Relaxed structures from a DFT study of an O vacancy near the interface of amorphous ZrO2 on amorphous Al2O3

They can include metastable forms and reference structures, such as a clean host or a free molecule. Learned potentials proposed many of the starting structures, and made any amorphous part.

A reaction's end (Al52HO157Zr40, charge +1), relaxed in r2SCAN:
250
Lattice="11 0 0 0 11 0 0 0 23.5601" pbc="T T T"
O 0.7 4.48 0.149
Al 3.271 7.109 0.1
Zr 0.013 6.529 0.177
Zr 4.626 2.224 0.435
Zr 1.097 9.435 0.374
O 9.595 3.068 0.523
O 2.301 0.116 0.577
O 3.732 5.384 0.555
O 7.051 7.189 0.551
Zr 8.121 1.752 0.815
O 10.063 8.268 1.038
Zr 7.997 8.88 1.032
Zr 4.46 9.96 1.062
O 1.646 7.529 1.284
O 4.356 7.75 1.44
O 8.584 10.897 1.409
O 7.427 4.941 1.61
O 0.839 1.92 1.657
O 6.295 9.788 1.76
Zr 5.357 5.78 1.887
O 4.331 1.032 1.999
O 4.992 3.639 2.026
O 10.196 5.839 2.114
Zr 10.991 3.778 2.166
O 0.729 9.807 2.379
O 6.949 1.579 2.591
Zr 2.065 0.576 2.759
O 3.312 9.837 2.754
Zr 10.61 8.076 3.045
O 1.617 4.311 3.059
O 8.476 8.911 3.106
Zr 2.969 7.907 3.307
Zr 8.292 5.333 3.404
O 3.933 6.117 3.39
O 6.638 6.689 3.392
Zr 7.44 10.748 3.454
Zr 5.185 2.345 3.596
O 9.491 3.595 3.586
O 1.219 7.101 3.928
O 3.279 1.583 4.102
O 9.08 0.758 4.16
O 6.944 3.921 4.23
O 9.377 6.96 4.4
O 6.016 9.553 4.445
O 0.965 0.76 4.456
Zr 2.683 4.934 4.598
O 4.408 3.84 4.753
Zr 7.439 7.939 4.887
Zr 8.348 2.499 5.028
O 10.858 8.984 4.96
O 6.496 1.441 5.185
O 3.419 8.339 5.275
Zr 10.396 10.865 5.506
O 8.416 9.747 5.614
O 1.774 3.385 5.652
O 7.513 5.986 5.724
Zr 2.342 1.422 5.965
Zr 5.835 4.739 6.005
Zr 10.912 7.152 6.026
O 1.606 5.912 6.112
Zr 4.79 9.521 6.149
O 4.175 0.491 6.295
O 9.998 1.959 6.288
O 10.184 5.175 6.273
O 4.179 5.919 6.366
O 7.645 3.455 6.739
O 6.502 8.363 6.68
O 1.312 10.877 6.753
Zr 0.717 4.151 7.21
O 4.86 3.345 7.306
O 1.111 8.122 7.405
Zr 5.79 1.53 7.486
Zr 8.491 5.238 7.542
Zr 2.937 6.986 7.505
O 9.385 7.324 7.635
Zr 7.819 9.767 7.573
O 9.931 10.481 7.564
O 7.796 0.871 7.765
O 1.524 2.338 7.939
O 5.828 10.439 7.907
O 6.418 5.364 7.998
O 3.762 8.808 8.002
Zr 9.597 1.661 8.303
O 10.001 3.75 8.405
Zr 0.75 9.904 8.424
O 1.502 5.584 8.501
O 4.024 1.127 8.857
Zr 5.138 4.329 9.14
O 6.228 2.579 9.351
O 4.023 6.188 9.393
O 8.424 9.317 9.479
Zr 4.348 10.209 9.516
O 10.99 0.741 9.57
O 8.593 5.592 9.56
O 3.213 3.73 9.729
Zr 2.267 1.858 9.791
Zr 9.489 7.458 9.83
O 2.205 10.506 9.78
O 0.099 8.732 10.022
O 5.782 8.585 10.145
O 8.979 2.213 10.214
Zr 2.067 5.374 10.378
O 0.869 3.708 10.637
O 2.278 7.436 10.618
O 5.91 0.048 10.67
Zr 9.511 4.124 10.746
Zr 4.402 7.49 11.028
O 10.664 6.069 11.052
Zr 5.728 1.991 11.235
Zr 7.331 9.654 11.173
O 5.382 4.093 11.338
O 3.695 9.343 11.437
Zr 10.204 0.945 11.521
O 3.78 1.625 11.456
O 8.362 7.727 11.461
Zr 1.561 9.12 11.55
O 1.354 1.45 11.781
O 8.229 0.383 11.992
O 3.348 5.791 12.236
O 8.33 4.467 12.263
O 5.902 6.652 12.299
O 10.927 10.149 12.303
O 10.296 2.794 12.4
Al 0.986 3.246 12.372
Al 4.991 5.175 12.652
Al 10.706 6.332 12.815
Al 2.795 1.205 12.906
Al 7.526 7.217 12.991
O 0.977 7.569 13.043
O 6.486 2.098 13.112
O 7.11 9.02 13.109
O 0.883 4.966 13.161
O 2.133 10.388 13.42
O 2.32 2.933 13.54
Al 8.127 1.288 13.614
Al 2.36 6.571 13.627
O 9.107 6.355 13.696
O 4.254 0.567 13.825
O 9.848 0.72 13.903
O 3.512 7.936 13.997
Al 8.448 4.488 14.07
Al 0.339 10.633 14.073
H 6.779 4.339 14.292
O 4.735 5.385 14.414
Al 3.636 9.876 14.387
Al 5.644 1.36 14.475
O 8.668 2.775 14.531
O 7.058 0.324 14.771
O 6.814 7.127 14.803
Al 6.913 9.544 14.773
Al 1.676 4.03 14.882
Al 4.951 7.34 14.967
O 0.949 1.147 15.053
Al 10.291 2.089 15.088
O 5.212 9.248 15.142
O 2.192 5.746 15.22
O 10.941 3.806 15.411
O 10.85 9.591 15.407
Al 5.628 4.323 15.455
O 5.321 2.576 15.73
O 8.256 9.053 15.806
O 8.493 5.134 15.922
Al 8.278 7.174 15.966
O 3.191 10.708 15.962
Al 2.253 1.25 16.228
O 2.487 3.094 16.185
O 10.063 6.998 16.332
O 9.745 1.16 16.516
Al 9.335 10.337 16.534
Al 10.334 5.142 16.563
O 4.352 7.05 16.63
Al 0.102 8.388 16.685
Al 2.439 6.207 16.965
O 5.931 4.783 17.122
O 1.697 7.857 17.33
Al 4.237 10.286 17.35
Al 5.614 2.245 17.518
Al 7.742 4.652 17.532
O 0.831 5.435 17.471
O 7.333 2.787 17.599
O 7.397 7.004 17.567
O 5.403 0.553 17.772
Al 8.619 1.602 17.764
Al 5.629 7.447 17.821
O 10.362 9.612 17.815
O 8.04 10.943 17.761
O 2.573 1.441 17.941
Al 2.599 3.298 17.98
O 5.477 9.168 17.983
O 9.638 4.365 18.085
O 3.256 5.074 18.101
O 2.885 10.012 18.462
O 4.459 3.057 18.645
Al 4.957 4.881 18.689
Al 6.734 10.267 18.735
Al 2.084 8.564 18.918
O 1.177 3.461 19.086
Al 0.213 4.98 19.153
O 7.647 5.068 19.273
O 5.346 6.535 19.283
O 9.197 2.009 19.352
Al 7.962 6.954 19.409
Al 10.663 10.315 19.422
Al 2.624 0.458 19.52
O 9.687 6.892 19.637
O 7.52 8.839 19.564
O 0.805 0.603 19.732
Al 8.833 3.795 19.796
O 0.66 8.939 19.877
O 1.11 6.209 20.134
O 3.054 7.861 20.169
O 6.669 0.374 20.256
Al 0.918 2.284 20.392
O 2.685 1.969 20.503
O 5.306 4.414 20.479
Al 3.932 3.169 20.631
Al 10.962 7.497 20.61
O 9.408 10.707 20.567
Al 8.236 1.213 20.701
O 10.298 4.186 20.722
O 3.722 10.599 20.77
O 7.808 2.985 21.026
Al 2.674 6.268 21.016
O 7.243 6.978 21.137
Al 5.72 6.074 21.178
Al 7.216 8.726 21.302
O 2.936 4.489 21.357
Al 3.947 8.831 21.399
Al 5.259 0.245 21.454
O 5.045 2.19 21.609
O 5.633 9.345 21.701
Al 6.369 3.431 21.845
O 4.314 6.917 21.94
O 0.407 2.369 22.112
O 0.031 8.018 22.31
Al 9.49 10.578 22.323
O 8.434 0.973 22.481
Al 10.328 3.821 22.56
O 6.398 5.049 22.572
O 8.344 9.252 22.568
O 1.931 6.325 22.665
O 9.391 5.463 22.934
O 3.089 8.892 23.048
Al 2.466 4.519 23.135
O 0.032 10.915 23.061
O 5.08 0.322 23.237
O 2.743 2.745 23.444
Al 1.249 1.501 23.49
O 6.568 2.685 23.509
Al 7.733 5.663 23.541

A reaction's end (Al52HO157Zr40, charge +1), relaxed in r2SCAN:
250
Lattice="11 0 0 0 11 0 0 0 23.5601" pbc="T T T"
O 0.687 4.483 0.142
Al 3.271 7.107 0.077
Zr 0.003 6.53 0.165
Zr 4.614 2.247 0.43
Zr 1.086 9.436 0.365
O 9.585 3.073 0.525
O 3.724 5.384 0.544
O 2.292 0.119 0.568
O 7.033 7.187 0.554
Zr 8.106 1.762 0.806
O 10.05 8.264 1.034
Zr 7.989 8.873 1.028
Zr 4.454 9.966 1.04
O 1.62 7.526 1.292
O 4.345 7.752 1.422
O 8.562 10.902 1.417
O 7.426 4.942 1.599
O 0.83 1.915 1.656
O 6.283 9.781 1.754
Zr 5.357 5.787 1.869
O 4.32 1.049 1.992
O 4.991 3.652 2.027
O 10.193 5.838 2.113
Zr 10.984 3.773 2.155
O 0.732 9.799 2.378
O 6.948 1.589 2.6
O 3.316 9.842 2.733
Zr 2.07 0.574 2.751
O 1.62 4.302 3.039
Zr 10.621 8.056 3.03
O 8.481 8.909 3.101
Zr 2.965 7.911 3.283
Zr 8.293 5.332 3.391
O 3.936 6.127 3.377
O 6.641 6.689 3.384
Zr 7.442 10.749 3.425
Zr 5.183 2.352 3.595
O 9.49 3.59 3.584
O 1.228 7.069 3.937
O 3.292 1.567 4.11
O 9.068 0.743 4.184
O 6.947 3.921 4.23
O 0.969 0.747 4.449
O 9.39 6.955 4.396
O 6.036 9.575 4.45
Zr 2.679 4.944 4.568
O 4.403 3.854 4.747
Zr 7.452 7.938 4.876
O 10.89 8.972 4.947
Zr 8.347 2.497 5.03
O 6.476 1.474 5.209
O 3.428 8.364 5.234
Zr 10.409 10.841 5.5
O 1.782 3.382 5.628
O 8.454 9.699 5.63
O 7.531 5.984 5.711
Zr 2.344 1.413 5.959
Zr 5.841 4.741 5.997
Zr 10.944 7.145 6.011
O 1.637 5.899 6.124
Zr 4.793 9.515 6.14
O 4.166 0.485 6.333
O 10.033 1.96 6.28
O 10.221 5.17 6.288
O 4.21 5.942 6.37
O 7.699 3.469 6.739
O 6.501 8.349 6.666
O 1.312 10.868 6.755
Zr 0.771 4.145 7.201
O 4.896 3.351 7.307
O 1.127 8.099 7.409
Zr 5.794 1.516 7.496
Zr 8.505 5.26 7.515
Zr 2.958 6.96 7.531
O 9.395 7.319 7.637
Zr 7.824 9.736 7.569
O 9.947 10.472 7.571
O 7.806 0.849 7.724
O 1.608 2.342 7.929
O 5.842 10.418 7.913
O 6.442 5.384 7.98
O 3.767 8.793 7.992
Zr 9.616 1.602 8.262
O 10.062 3.733 8.434
Zr 0.778 9.886 8.431
O 1.571 5.544 8.52
O 4.085 1.12 8.924
Zr 5.191 4.341 9.14
O 6.263 2.581 9.348
O 4.059 6.181 9.423
O 8.608 5.561 9.547
O 8.435 9.294 9.473
Zr 4.365 10.166 9.521
O 0.042 0.738 9.552
Zr 2.276 1.823 9.802
O 3.299 3.696 9.765
Zr 9.5 7.444 9.837
O 2.229 10.501 9.773
O 0.123 8.699 10.025
O 9.012 2.164 10.151
O 5.785 8.562 10.162
Zr 2.161 5.334 10.407
O 0.934 3.668 10.598
Zr 9.662 4.062 10.553
O 5.913 0.025 10.689
O 2.296 7.389 10.669
O 10.658 6.01 11.034
Zr 4.419 7.471 11.092
Zr 5.647 1.961 11.193
Zr 7.348 9.64 11.175
O 5.5 4.136 11.352
O 3.688 9.327 11.441
Zr 10.207 0.946 11.506
O 3.719 1.622 11.487
O 8.391 7.723 11.475
Zr 1.554 9.077 11.591
H 7.234 4.375 11.688
O 1.313 1.448 11.818
O 8.261 0.356 11.96
O 8.135 4.268 12.054
O 10.265 2.891 12.296
O 3.423 5.746 12.266
O 5.946 6.664 12.323
O 10.922 10.14 12.29
Al 0.984 3.244 12.372
Al 5.101 5.161 12.774
Al 10.694 6.26 12.8
Al 2.76 1.198 12.95
O 6.465 2.019 13.033
Al 7.54 7.236 13.024
O 0.947 7.529 13.042
O 0.928 4.957 13.123
O 7.142 9.037 13.111
O 2.112 10.386 13.429
Al 8.108 1.27 13.572
O 2.298 2.921 13.559
O 9.037 6.162 13.562
Al 2.368 6.541 13.625
O 4.23 0.569 13.843
O 9.872 0.79 13.832
Al 8.121 4.451 14.02
O 3.485 7.949 13.986
Al 0.322 10.656 14.066
Al 3.616 9.882 14.405
Al 5.64 1.366 14.461
O 8.63 2.792 14.456
O 4.707 5.507 14.509
O 7.058 0.316 14.748
O 6.825 7.224 14.833
Al 6.896 9.522 14.787
Al 1.668 4.024 14.902
Al 4.912 7.349 15.005
O 0.921 1.154 15.063
Al 10.255 2.131 15.07
O 5.187 9.258 15.144
O 2.153 5.748 15.224
Al 5.786 4.366 15.329
O 10.927 3.812 15.406
O 10.805 9.62 15.387
O 5.334 2.601 15.69
O 8.233 9.083 15.853
O 8.45 5.178 15.977
Al 8.227 7.205 16.048
O 3.156 10.711 15.975
Al 2.223 1.254 16.24
O 2.468 3.088 16.196
O 10.028 7.029 16.297
O 9.684 1.189 16.478
Al 10.286 5.153 16.544
Al 9.303 10.367 16.546
O 4.293 7.116 16.676
Al 0.071 8.415 16.663
Al 2.407 6.227 16.962
O 5.905 4.777 17.103
O 1.655 7.879 17.322
Al 4.209 10.334 17.369
Al 5.587 2.298 17.47
Al 7.697 4.648 17.545
O 0.789 5.459 17.454
O 7.315 2.802 17.617
O 7.334 7.066 17.614
O 5.386 0.601 17.757
Al 8.601 1.626 17.77
O 10.356 9.646 17.805
O 8.032 10.967 17.792
Al 5.572 7.496 17.861
O 2.549 1.443 17.952
Al 2.588 3.305 17.979
O 5.441 9.217 18.019
O 9.632 4.362 18.099
O 3.215 5.094 18.105
O 2.858 10.029 18.475
O 4.423 3.075 18.635
Al 4.925 4.899 18.654
Al 6.713 10.3 18.749
Al 2.054 8.578 18.909
O 1.165 3.471 19.079
Al 0.2 4.982 19.129
O 7.638 5.093 19.279
O 5.301 6.544 19.298
O 9.19 2.02 19.357
Al 7.929 6.979 19.421
Al 10.642 10.331 19.421
Al 2.596 0.472 19.531
O 9.65 6.933 19.643
O 7.485 8.868 19.587
O 0.779 0.62 19.743
Al 8.826 3.812 19.793
O 0.637 8.956 19.877
O 1.08 6.218 20.124
O 3.024 7.876 20.165
O 6.648 0.396 20.27
Al 0.895 2.304 20.392
O 2.663 1.983 20.512
O 5.299 4.416 20.463
Al 3.918 3.18 20.61
Al 10.939 7.512 20.604
O 9.388 10.716 20.569
Al 8.224 1.228 20.701
O 10.294 4.187 20.725
O 3.701 10.613 20.78
O 7.804 3.002 21.031
Al 2.647 6.276 20.998
O 7.21 6.992 21.147
Al 5.691 6.077 21.165
O 2.924 4.501 21.346
Al 7.184 8.74 21.316
Al 3.923 8.844 21.392
Al 5.238 0.265 21.458
O 5.022 2.206 21.611
O 5.604 9.359 21.728
Al 6.35 3.444 21.829
O 4.291 6.928 21.935
O 0.389 2.37 22.116
O 0.021 8.027 22.309
Al 9.476 10.583 22.32
O 8.424 0.98 22.484
Al 10.313 3.823 22.555
O 6.369 5.057 22.571
O 8.327 9.26 22.573
O 1.915 6.33 22.659
O 9.376 5.467 22.929
O 3.066 8.894 23.045
Al 2.452 4.524 23.122
O 0.015 10.916 23.067
O 5.078 0.347 23.241
O 2.726 2.752 23.443
Al 1.24 1.504 23.485
O 6.559 2.698 23.502
Al 7.716 5.666 23.525

A reaction's end (Al52HO157Zr40, charge +1), relaxed in r2SCAN:
250
Lattice="11 0 0 0 11 0 0 0 23.5601" pbc="T T T"
O 0.686 4.503 0.132
Zr 10.988 6.556 0.134
Al 3.249 7.125 0.087
Zr 4.614 2.244 0.425
Zr 1.101 9.46 0.388
O 9.601 3.076 0.516
O 7.057 7.261 0.468
O 2.3 0.141 0.579
O 3.697 5.401 0.552
Zr 8.124 1.765 0.819
O 10.085 8.289 1.036
Zr 8.015 8.912 1.082
Zr 4.476 9.971 1.052
O 1.637 7.535 1.272
O 4.355 7.759 1.419
O 8.597 10.918 1.422
O 7.412 4.992 1.561
O 0.848 1.937 1.664
O 6.3 9.813 1.784
Zr 5.33 5.781 1.869
O 4.329 1.06 1.992
O 4.989 3.657 2.005
O 10.193 5.86 2.099
Zr 0.002 3.801 2.151
O 0.755 9.803 2.397
O 6.956 1.598 2.582
O 3.323 9.853 2.72
Zr 2.089 0.593 2.765
Zr 10.624 8.05 3.042
O 1.61 4.312 3.088
O 8.505 8.929 3.127
Zr 2.96 7.918 3.266
Zr 8.284 5.337 3.355
O 3.933 6.128 3.38
O 6.652 6.704 3.363
Zr 7.435 10.781 3.495
Zr 5.202 2.365 3.586
O 9.495 3.605 3.565
O 1.224 7.067 3.943
O 3.321 1.57 4.126
O 9.111 0.757 4.168
O 6.947 3.92 4.209
O 9.381 6.94 4.39
O 1 0.753 4.474
O 6.044 9.539 4.46
Zr 2.683 4.966 4.612
O 4.418 3.879 4.719
Zr 7.457 7.936 4.869
Zr 8.364 2.51 5.016
O 10.877 8.97 4.959
O 6.538 1.403 5.127
O 3.434 8.375 5.172
Zr 10.418 10.848 5.504
O 8.434 9.738 5.623
O 1.837 3.379 5.671
O 7.494 5.986 5.725
Zr 2.38 1.395 5.981
Zr 5.827 4.727 6.006
Zr 10.937 7.146 6.021
O 1.617 5.899 6.16
Zr 4.79 9.443 6.155
O 4.199 0.415 6.305
O 10.036 1.956 6.298
O 10.197 5.191 6.306
O 4.176 5.9 6.452
O 7.708 3.472 6.706
O 6.523 8.315 6.673
O 1.344 10.844 6.767
O 4.876 3.228 7.23
Zr 0.742 4.127 7.205
O 1.109 8.072 7.437
Zr 5.782 1.407 7.509
Zr 8.473 5.285 7.514
O 9.34 7.387 7.63
Zr 7.847 9.683 7.579
O 9.96 10.455 7.568
O 7.819 0.812 7.731
Zr 2.899 6.896 7.678
O 1.516 2.301 7.936
O 6.425 5.269 8.016
O 3.77 8.741 7.985
O 5.853 10.348 7.96
Zr 9.607 1.592 8.274
O 9.992 3.746 8.423
Zr 0.78 9.864 8.429
O 1.55 5.448 8.546
O 3.978 1.008 8.883
Zr 5.103 4.176 9.075
O 6.177 2.393 9.326
O 4.105 6.042 9.428
O 8.433 9.322 9.526
Zr 4.329 10.067 9.55
O 0.01 0.688 9.572
O 8.624 5.634 9.554
Zr 2.217 1.775 9.79
O 3.2 3.628 9.778
O 2.203 10.437 9.836
Zr 9.495 7.501 9.878
O 0.106 8.699 10.024
O 9.074 2.2 10.206
O 5.844 8.497 10.182
O 2.334 7.423 10.287
Zr 9.657 4.135 10.511
Zr 2.136 5.346 10.492
O 0.834 3.668 10.605
O 5.818 10.951 10.736
O 10.745 6.058 11.02
Zr 4.499 7.279 11.065
O 5.474 4.009 11.16
Zr 7.298 9.621 11.205
Zr 5.574 1.872 11.255
Zr 10.165 0.902 11.522
O 3.633 1.542 11.477
Zr 1.593 9 11.534
O 3.711 9.134 11.459
O 8.527 7.827 11.622
O 8.162 0.411 11.945
O 1.186 1.498 11.852
O 8.116 4.353 12.023
O 3.331 5.932 12.18
O 6.215 6.518 12.236
O 10.896 10.121 12.245
Al 6.457 4.79 12.315
Al 0.963 3.26 12.368
O 10.196 3.138 12.479
Al 10.92 6.329 12.784
Al 2.705 1.224 12.97
O 1.195 7.536 12.997
O 6.343 2.071 13.101
O 0.975 4.923 13.109
Al 7.604 7.296 13.107
O 7.018 9.057 13.168
O 2.071 10.451 13.347
Al 7.99 1.317 13.554
O 2.252 2.909 13.572
Al 9.09 4.213 13.558
O 9.307 6.067 13.556
O 9.821 0.824 13.765
Al 2.773 6.567 13.772
O 4.172 0.63 13.914
H 6.579 4.58 13.988
Al 0.292 10.67 14.02
O 3.555 8.163 14.126
Al 3.518 9.966 14.394
O 8.553 2.804 14.463
O 4.476 5.889 14.623
Al 5.535 1.396 14.73
O 7.059 0.39 14.764
Al 1.575 4.089 14.837
Al 6.877 9.634 14.838
O 6.83 7.242 14.875
O 0.831 1.177 15.056
Al 10.199 2.101 15.066
Al 4.924 7.555 15.181
O 10.746 3.902 15.258
Al 5.522 4.72 15.31
O 2.025 5.81 15.255
O 5.186 9.463 15.393
O 10.755 9.656 15.354
O 5.262 2.998 15.488
O 8.203 9.13 15.869
O 2.909 10.626 15.934
O 8.354 5.327 16.096
Al 2.155 1.248 16.224
O 2.297 3.132 16.184
Al 8.181 7.243 16.155
O 9.994 7.101 16.33
O 9.598 1.215 16.472
Al 9.271 10.405 16.54
Al 10.149 5.206 16.556
Al 0.049 8.476 16.648
O 5.157 0.864 16.711
O 4.375 7.421 16.86
Al 2.188 6.213 16.999
O 5.855 4.907 17.091
Al 4.331 10.295 17.058
Al 5.458 2.503 17.228
O 1.609 7.9 17.322
O 7.201 2.815 17.545
Al 7.635 4.617 17.536
O 0.654 5.443 17.477
O 7.328 7.254 17.739
Al 8.5 1.661 17.753
O 10.34 9.712 17.792
O 7.991 10.985 17.818
O 2.501 1.477 17.923
Al 2.519 3.33 17.958
Al 5.612 7.727 18.045
O 9.563 4.278 18.079
O 3.159 5.159 18.058
O 5.577 9.5 18.167
O 3.032 10.053 18.386
O 4.385 3.129 18.539
Al 4.869 5.013 18.625
Al 2.146 8.648 18.847
Al 6.982 10.186 18.974
O 1.141 3.506 19.11
Al 0.12 5.008 19.18
O 9.108 2.032 19.333
O 7.613 5.101 19.258
O 5.287 6.623 19.369
Al 10.677 10.36 19.413
Al 2.659 0.47 19.458
Al 7.99 6.926 19.473
O 9.727 6.81 19.619
O 0.836 0.614 19.738
Al 8.801 3.815 19.779
O 7.664 8.8 19.779
O 0.675 8.965 19.8
O 1.118 6.209 20.112
O 3.026 7.911 20.16
O 6.667 0.425 20.266
Al 0.963 2.292 20.388
O 5.295 4.433 20.406
O 2.723 1.988 20.452
Al 3.941 3.208 20.583
Al 10.999 7.522 20.556
O 9.419 10.758 20.559
Al 8.237 1.268 20.726
O 10.248 4.214 20.726
O 3.714 10.619 20.774
Al 2.661 6.299 20.996
O 7.812 3.034 21.062
Al 5.665 6.064 21.174
O 7.247 6.894 21.209
O 2.947 4.515 21.343
Al 3.927 8.858 21.396
Al 5.245 0.266 21.452
Al 7.211 8.627 21.48
O 5.035 2.217 21.589
O 5.632 9.343 21.703
Al 6.351 3.438 21.854
O 4.283 6.943 21.942
O 0.414 2.391 22.095
O 0.006 8.039 22.26
Al 9.5 10.597 22.315
O 8.438 0.986 22.487
Al 10.307 3.835 22.547
O 6.295 5.042 22.598
O 1.908 6.347 22.644
O 8.371 9.278 22.619
O 9.364 5.478 22.926
O 3.074 8.915 23.048
Al 2.449 4.537 23.112
O 0.037 10.938 23.063
O 5.079 0.341 23.228
O 2.731 2.765 23.431
Al 1.242 1.521 23.489
O 6.562 2.679 23.505
Al 7.688 5.711 23.474
